Relaxed structures: Pm-3m SrTl(110) on P4/nmm BaZrN2(001)

3 cells of SrTl(110) on 4 of BaZrN2(001), with [1-10] along [110]; the film is strained by +3.2% and −2.7% in the plane and +0.6% along its normal. The learned potential PET-MAD placed the film on the substrate, for up to three pairs of terminations. DFT then relaxed up to 6 Å on each side of the interface, with the rest of the substrate held and the rest of the film rigid, and the same atoms of each slab alone.

The interface (24 Ba, 48 N, 15 Sr, 15 Tl and 24 Zr atoms), relaxed in r2SCAN+rVV10:
126
Lattice="4.1627 4.1627 0 -8.3253 8.3253 0 0 0 51.2" pbc="T T F"
Ba 0.007 2.078 6.761
Ba -4.155 6.241 6.761
Ba 0.008 6.241 6.761
Ba -4.155 10.404 6.761
N -2.085 4.157 7.109
N 2.077 4.157 7.109
N -6.248 8.32 7.109
N -2.086 8.32 7.109
Zr -2.081 4.161 9.085
Zr 2.082 4.161 9.085
Zr -6.243 8.323 9.085
Zr -2.081 8.323 9.085
N 0.002 4.159 9.819
N -2.082 6.242 9.822
N 2.081 6.242 9.822
N -4.16 8.322 9.819
N 0.002 8.322 9.819
N -6.244 10.404 9.822
N -2.082 10.404 9.822
N -4.16 12.485 9.819
Zr 0 2.081 10.543
Zr -4.163 6.244 10.543
Zr 0 6.244 10.543
Zr -4.163 10.406 10.543
N 0 2.081 12.532
N -4.163 6.244 12.532
N 0 6.244 12.532
N -4.163 10.407 12.532
Ba -2.081 4.163 12.715
Ba 2.081 4.163 12.715
Ba -6.244 8.325 12.715
Ba -2.081 8.325 12.715
Ba 0 2.081 15.26
Ba -4.163 6.244 15.26
Ba 0 6.244 15.26
Ba -4.163 10.407 15.26
N -2.081 4.163 15.442
N 2.081 4.163 15.442
N -6.244 8.325 15.442
N -2.081 8.325 15.442
Zr -2.081 4.163 17.434
Zr 2.081 4.163 17.434
Zr -6.244 8.325 17.434
Zr -2.081 8.325 17.434
N 0 0 18.168
N -2.081 2.081 18.168
N 2.081 2.081 18.168
N -4.163 4.163 18.168
N 0 4.163 18.168
N -6.244 6.244 18.168
N -2.081 6.244 18.168
N -4.163 8.325 18.168
Zr 0 2.081 18.902
Zr -4.163 6.244 18.902
Zr 0 6.244 18.902
Zr -4.163 10.407 18.902
N 0 2.081 20.894
N -4.163 6.244 20.894
N 0 6.244 20.894
N -4.163 10.407 20.894
Ba -2.081 4.163 21.076
Ba 2.081 4.163 21.076
Ba -6.244 8.325 21.076
Ba -2.081 8.325 21.076
Ba 0 2.081 23.621
Ba -4.163 6.244 23.621
Ba 0 6.244 23.621
Ba -4.163 10.407 23.621
N -2.081 4.163 23.804
N 2.081 4.163 23.804
N -6.244 8.325 23.804
N -2.081 8.325 23.804
Zr -2.081 4.163 25.802
Zr 2.074 4.17 25.791
Zr -6.244 8.326 25.787
Zr -2.074 8.318 25.791
N -0.009 0.01 26.492
N 2.071 2.091 26.493
N -6.234 6.235 26.492
N -4.154 8.316 26.493
N -0.007 4.171 26.562
N -2.073 6.237 26.562
N 2.073 6.251 26.562
N 0.007 8.317 26.563
Zr -4.162 10.407 27.217
Zr 0.008 2.073 27.26
Zr 0 6.244 27.317
Zr -4.171 6.252 27.26
N 0.021 2.059 29.236
N -4.185 6.266 29.236
N -4.16 10.409 29.172
N 0 6.244 29.338
Ba 2.169 4.074 29.416
Ba -2.082 4.161 29.396
Ba -2.169 8.412 29.415
Ba -6.245 8.323 29.604
Tl -0.199 2.283 31.753
Tl -3.961 6.045 31.753
Sr -0.002 6.243 31.893
Sr 2.78 3.465 33.138
Tl -6.244 8.327 33.097
Sr -2.78 9.025 33.137
Sr -2.085 4.16 35.277
Tl 1.286 4.949 35.737
Tl -1.295 7.531 35.736
Sr 0.671 1.407 35.818
Sr -4.837 6.915 35.817
Tl -4.167 10.402 35.877
Tl -0.688 2.781 38.62
Sr 2.781 3.475 38.62
Tl -3.463 5.556 38.62
Sr 0.006 6.25 38.62
Tl -6.238 8.332 38.62
Sr -2.77 9.025 38.62
Sr 0.7 1.393 41.454
Sr -2.075 4.168 41.454
Sr -4.85 6.943 41.454
Tl 1.396 4.862 41.563
Tl -1.379 7.637 41.563
Tl -4.154 10.412 41.563
Tl -0.678 2.788 44.306
Tl -3.454 5.563 44.306
Tl -6.229 8.338 44.306
Sr 2.788 3.479 44.399
Sr 0.013 6.254 44.399
Sr -2.763 9.029 44.399

The strained slab of Pm-3m SrTl(110) alone (15 Sr and 15 Tl atoms), relaxed in r2SCAN+rVV10:
30
Lattice="4.1627 4.1627 0 -8.3253 8.3253 0 0 0 25.6" pbc="T T F"
Sr 2.781 3.471 7.023
Sr 0.006 6.246 7.023
Sr -2.769 9.021 7.023
Tl -0.685 2.78 7.113
Tl -3.46 5.555 7.113
Tl -6.235 8.33 7.113
Tl 1.388 4.853 9.861
Tl -1.387 7.628 9.861
Tl -4.162 10.403 9.861
Sr 0.694 1.385 9.966
Sr -2.082 4.16 9.966
Sr -4.857 6.936 9.966
Tl -0.696 2.773 12.798
Sr 2.773 3.466 12.798
Tl -3.471 5.548 12.798
Sr -0.002 6.242 12.798
Tl -6.247 8.323 12.798
Sr -2.778 9.017 12.798
Sr 0.692 1.385 15.632
Sr -2.083 4.16 15.632
Sr -4.858 6.935 15.632
Tl 1.388 4.853 15.74
Tl -1.387 7.628 15.74
Tl -4.162 10.403 15.74
Tl -0.687 2.78 18.484
Tl -3.462 5.555 18.484
Tl -6.237 8.33 18.484
Sr 2.78 3.47 18.577
Sr 0.004 6.245 18.577
Sr -2.771 9.021 18.577
